Relaxed structures from a DFT study of NH2 adsorbed on bare β-Si3N4(0001)

They can include metastable forms and reference structures, such as a clean host or a free molecule. Learned potentials proposed many of the starting structures, and made any amorphous part.

A slab (H20N61Si45, net moment 1 μB), relaxed in r2SCAN+rVV10 with the first 60 atoms held:
126
Lattice="13.1581 0 0 -6.5791 11.3953 0 0 0 24" pbc="T T F"
H 10.907 0.976 5
H 6.859 1.361 5
H 1.971 1.461 5
H 4.328 4.775 5
H 0.28 5.159 5
H 8.55 5.26 5
H -2.251 8.573 5
H 6.859 8.957 5
H 1.971 9.058 5
H 4.546 1.866 5.36
H -0.657 2.727 5.36
H 9.268 3.005 5.359
H -2.033 5.664 5.36
H 5.922 6.525 5.36
H 2.689 6.803 5.359
H 4.546 9.463 5.36
H -0.657 10.323 5.36
H -3.89 10.602 5.359
N 8.772 0 6.197
Si 10.487 0.212 6.197
Si 7.731 1.379 6.197
Si 1.52 2.207 6.197
N -0.203 2.392 6.197
N 4.609 2.426 6.197
N 8.752 2.779 6.197
N 2.193 3.798 6.197
Si 3.908 4.011 6.197
Si 1.152 5.177 6.197
Si 8.099 6.006 6.197
N -1.97 6.225 6.197
N 6.376 6.191 6.197
N 2.173 6.577 6.197
N -4.386 7.597 6.197
Si -2.672 7.809 6.197
Si 7.731 8.975 6.197
Si 1.52 9.804 6.197
N -0.203 9.989 6.197
N 4.609 10.023 6.197
N -4.406 10.375 6.197
N 4.386 0 7.649
N 10.985 1.02 7.649
N 1.97 1.372 7.649
N 6.782 1.406 7.649
Si 5.059 1.591 7.649
Si -1.152 2.42 7.649
Si 9.251 3.586 7.649
N -2.193 3.799 7.649
N 4.406 4.818 7.649
N 0.203 5.205 7.649
N 8.549 5.171 7.649
Si -1.52 5.389 7.649
Si 5.427 6.218 7.649
Si 2.672 7.384 7.649
N 4.386 7.597 7.649
N -2.173 8.617 7.649
N 1.97 8.969 7.649
N 6.782 9.003 7.649
Si 5.059 9.188 7.649
Si -1.152 10.017 7.649
Si -3.908 11.183 7.649
Si 10.504 0.184 9.073
Si 7.751 1.406 9.07
Si 1.489 2.21 9.071
N -0.235 2.361 9.115
N 4.654 2.423 9.111
N 8.741 2.822 9.114
N 2.179 3.799 9.116
Si 3.907 3.986 9.071
Si 1.151 5.206 9.12
Si 8.064 6.003 9.075
N -1.931 6.215 9.112
N 6.34 6.159 9.117
N 2.162 6.612 9.096
N 8.767 7.595 9.123
Si -2.659 7.78 9.07
Si 7.745 9.003 9.073
Si 1.485 9.808 9.066
N -0.234 9.953 9.112
N 4.646 10.005 9.117
N -4.42 10.416 9.112
N 2.196 11.393 9.115
N 10.902 1.026 10.548
N 6.823 1.316 10.539
N 2.031 1.436 10.533
N 4.3 4.835 10.546
N 8.585 5.234 10.549
N -2.271 8.64 10.537
N 6.802 8.929 10.543
N 2.018 9.026 10.534
N 4.391 0.002 10.588
Si 5.091 1.581 10.631
Si -1.167 2.404 10.641
Si 9.255 3.613 10.639
N -2.186 3.798 10.599
N 0.245 5.202 10.61
Si -1.501 5.388 10.643
Si 5.404 6.183 10.64
Si 2.67 7.402 10.575
N 4.375 7.582 10.628
Si 5.074 9.174 10.642
Si -1.176 10.005 10.633
Si -3.903 11.211 10.629
Si 7.953 1.462 11.791
Si 1.361 2.36 11.787
Si 3.859 3.744 11.772
Si 7.9 6.159 11.796
Si -2.759 7.603 11.782
Si -5.231 9.084 11.8
Si 1.331 9.942 11.791
Si 3.868 11.367 11.794
N 2.014 6.649 11.948
N -0.224 2.352 12.029
N 4.694 2.404 12.032
N 8.77 2.815 12.039
N -2.045 6.197 12.017
N 6.32 6.161 12.046
N -0.248 9.958 12.035
N 4.638 9.987 12.045
N -4.399 10.429 12.034
Si 1.139 5.203 12.143
N 2.22 3.778 12.233
N 8.73 7.618 12.264
N 2.189 11.386 12.254
N 0.254 5.142 13.577
H -0.466 5.846 13.673
H -0.161 4.239 13.773

A slab (H20N61Si45, net moment 1 μB), relaxed in r2SCAN+rVV10 with the first 60 atoms held:
126
Lattice="13.1581 0 0 -6.5791 11.3953 0 0 0 24" pbc="T T F"
H 10.907 0.976 5
H 6.859 1.361 5
H 1.971 1.461 5
H 4.328 4.775 5
H 0.28 5.159 5
H 8.55 5.26 5
H -2.251 8.573 5
H 6.859 8.957 5
H 1.971 9.058 5
H 4.546 1.866 5.36
H -0.657 2.727 5.36
H 9.268 3.005 5.359
H -2.033 5.664 5.36
H 5.922 6.525 5.36
H 2.689 6.803 5.359
H 4.546 9.463 5.36
H -0.657 10.323 5.36
H -3.89 10.602 5.359
N 8.772 0 6.197
Si 10.487 0.212 6.197
Si 7.731 1.379 6.197
Si 1.52 2.207 6.197
N -0.203 2.392 6.197
N 4.609 2.426 6.197
N 8.752 2.779 6.197
N 2.193 3.798 6.197
Si 3.908 4.011 6.197
Si 1.152 5.177 6.197
Si 8.099 6.006 6.197
N -1.97 6.225 6.197
N 6.376 6.191 6.197
N 2.173 6.577 6.197
N -4.386 7.597 6.197
Si -2.672 7.809 6.197
Si 7.731 8.975 6.197
Si 1.52 9.804 6.197
N -0.203 9.989 6.197
N 4.609 10.023 6.197
N -4.406 10.375 6.197
N 4.386 0 7.649
N 10.985 1.02 7.649
N 1.97 1.372 7.649
N 6.782 1.406 7.649
Si 5.059 1.591 7.649
Si -1.152 2.42 7.649
Si 9.251 3.586 7.649
N -2.193 3.799 7.649
N 4.406 4.818 7.649
N 0.203 5.205 7.649
N 8.549 5.171 7.649
Si -1.52 5.389 7.649
Si 5.427 6.218 7.649
Si 2.672 7.384 7.649
N 4.386 7.597 7.649
N -2.173 8.617 7.649
N 1.97 8.969 7.649
N 6.782 9.003 7.649
Si 5.059 9.188 7.649
Si -1.152 10.017 7.649
Si -3.908 11.183 7.649
N 8.779 0.011 9.117
Si 10.511 0.198 9.12
Si 7.748 1.404 9.071
Si 1.488 2.211 9.07
N -0.231 2.363 9.112
N 4.651 2.419 9.112
N 8.742 2.821 9.115
N 2.193 3.804 9.122
Si 3.924 3.984 9.074
Si 1.166 5.208 9.075
Si 8.065 6.005 9.073
N -1.927 6.212 9.115
N 6.341 6.168 9.117
N 2.164 6.623 9.117
N 8.769 7.595 9.115
Si -2.658 7.778 9.07
Si 7.752 9.004 9.066
Si 1.499 9.817 9.071
N -0.229 9.951 9.111
N 4.646 10.015 9.096
N -4.422 10.42 9.112
N 6.807 1.322 10.533
N 2.038 1.445 10.537
N 4.331 4.838 10.543
N 0.24 5.142 10.549
N 8.595 5.239 10.548
N -2.272 8.626 10.539
N 6.808 8.933 10.533
N 2.037 9.053 10.546
N 10.961 0.986 10.61
Si 5.081 1.573 10.629
Si -1.163 2.404 10.643
Si 9.244 3.607 10.641
N 10.961 3.792 10.599
Si -1.499 5.372 10.639
Si 5.408 6.212 10.642
Si 2.652 7.423 10.64
N 4.378 7.614 10.629
Si 5.075 9.18 10.575
Si -1.177 9.994 10.632
Si -3.906 11.21 10.633
N -2.194 11.39 10.588
Si 7.941 1.44 11.787
Si 1.385 2.386 11.782
Si 3.904 3.786 11.8
Si 1.383 5.272 11.796
Si 7.91 6.161 11.794
Si -2.711 7.575 11.791
Si -5.214 9.07 11.791
Si 1.313 9.98 11.772
N 4.752 10.127 11.947
N 4.652 2.394 12.034
N -0.19 2.47 12.017
N 8.727 2.817 12.029
N -1.948 6.191 12.039
N 6.33 6.183 12.045
N 2.175 6.64 12.046
N -0.265 9.927 12.032
N -4.411 10.43 12.035
Si 10.515 0.212 12.142
N 2.162 11.383 12.234
N 2.232 3.824 12.264
N 8.766 7.605 12.254
N 10.909 1.007 13.576
H 11.878 1.28 13.667
H 10.331 1.812 13.784

A slab (H20N61Si45, net moment 1 μB), relaxed in r2SCAN+rVV10 with the first 60 atoms held:
126
Lattice="13.1581 0 0 -6.5791 11.3953 0 0 0 24" pbc="T T F"
H 10.907 0.976 5
H 6.859 1.361 5
H 1.971 1.461 5
H 4.328 4.775 5
H 0.28 5.159 5
H 8.55 5.26 5
H -2.251 8.573 5
H 6.859 8.957 5
H 1.971 9.058 5
H 4.546 1.866 5.36
H -0.657 2.727 5.36
H 9.268 3.005 5.359
H -2.033 5.664 5.36
H 5.922 6.525 5.36
H 2.689 6.803 5.359
H 4.546 9.463 5.36
H -0.657 10.323 5.36
H -3.89 10.602 5.359
N 8.772 0 6.197
Si 10.487 0.212 6.197
Si 7.731 1.379 6.197
Si 1.52 2.207 6.197
N -0.203 2.392 6.197
N 4.609 2.426 6.197
N 8.752 2.779 6.197
N 2.193 3.798 6.197
Si 3.908 4.011 6.197
Si 1.152 5.177 6.197
Si 8.099 6.006 6.197
N -1.97 6.225 6.197
N 6.376 6.191 6.197
N 2.173 6.577 6.197
N -4.386 7.597 6.197
Si -2.672 7.809 6.197
Si 7.731 8.975 6.197
Si 1.52 9.804 6.197
N -0.203 9.989 6.197
N 4.609 10.023 6.197
N -4.406 10.375 6.197
N 4.386 0 7.649
N 10.985 1.02 7.649
N 1.97 1.372 7.649
N 6.782 1.406 7.649
Si 5.059 1.591 7.649
Si -1.152 2.42 7.649
Si 9.251 3.586 7.649
N -2.193 3.799 7.649
N 4.406 4.818 7.649
N 0.203 5.205 7.649
N 8.549 5.171 7.649
Si -1.52 5.389 7.649
Si 5.427 6.218 7.649
Si 2.672 7.384 7.649
N 4.386 7.597 7.649
N -2.173 8.617 7.649
N 1.97 8.969 7.649
N 6.782 9.003 7.649
Si 5.059 9.188 7.649
Si -1.152 10.017 7.649
Si -3.908 11.183 7.649
N 8.782 0.005 9.122
Si 10.512 0.184 9.075
Si 7.748 1.405 9.072
Si 1.494 2.185 9.124
N -0.232 2.362 9.102
N 4.656 2.416 9.112
N 8.741 2.82 9.112
N 2.198 3.783 9.119
Si 3.921 3.981 9.074
Si 1.173 5.184 9.07
Si 8.062 6.007 9.072
N -1.923 6.217 9.111
N 6.342 6.158 9.115
N 2.152 6.615 9.111
N -4.385 7.595 9.122
Si -2.654 7.782 9.072
Si 7.749 9.002 9.069
Si 1.491 9.809 9.071
N -0.231 9.956 9.113
N 4.66 10.014 9.116
N -4.415 10.412 9.109
N 6.821 1.327 10.546
N 4.314 4.83 10.544
N 0.235 5.095 10.543
N 8.588 5.229 10.543
N -2.245 8.614 10.547
N 6.813 8.915 10.541
N 2.028 9.048 10.541
N 4.392 0.001 10.586
N 10.929 1.033 10.556
N 1.962 1.403 10.606
Si 5.083 1.583 10.635
Si -1.178 2.437 10.582
Si 9.242 3.612 10.631
N -2.201 3.812 10.573
Si -1.487 5.386 10.63
Si 5.393 6.2 10.635
Si 2.659 7.412 10.634
N 4.378 7.596 10.592
Si 5.081 9.169 10.637
Si -1.174 10.002 10.636
Si -3.903 11.206 10.626
Si 7.957 1.466 11.793
Si 3.846 3.773 11.794
Si 1.397 5.255 11.776
Si 7.898 6.126 11.801
Si -2.705 7.559 11.793
Si -5.197 9.004 11.78
Si 1.331 9.952 11.792
Si 3.872 11.368 11.795
N 4.662 2.414 12.026
N -0.24 2.487 11.996
N 8.773 2.821 12.038
N -1.922 6.186 12.041
N 6.32 6.176 12.041
N 2.135 6.653 12.029
N -0.248 9.977 12.041
N 4.655 9.995 12.04
N -4.316 10.316 12.005
Si 1.436 2.198 12.081
N 2.19 3.82 12.247
N 8.775 0 12.258
N 8.775 7.551 12.265
H 2.066 0.313 13.377
N 1.788 1.285 13.456
H 1.437 1.557 14.359
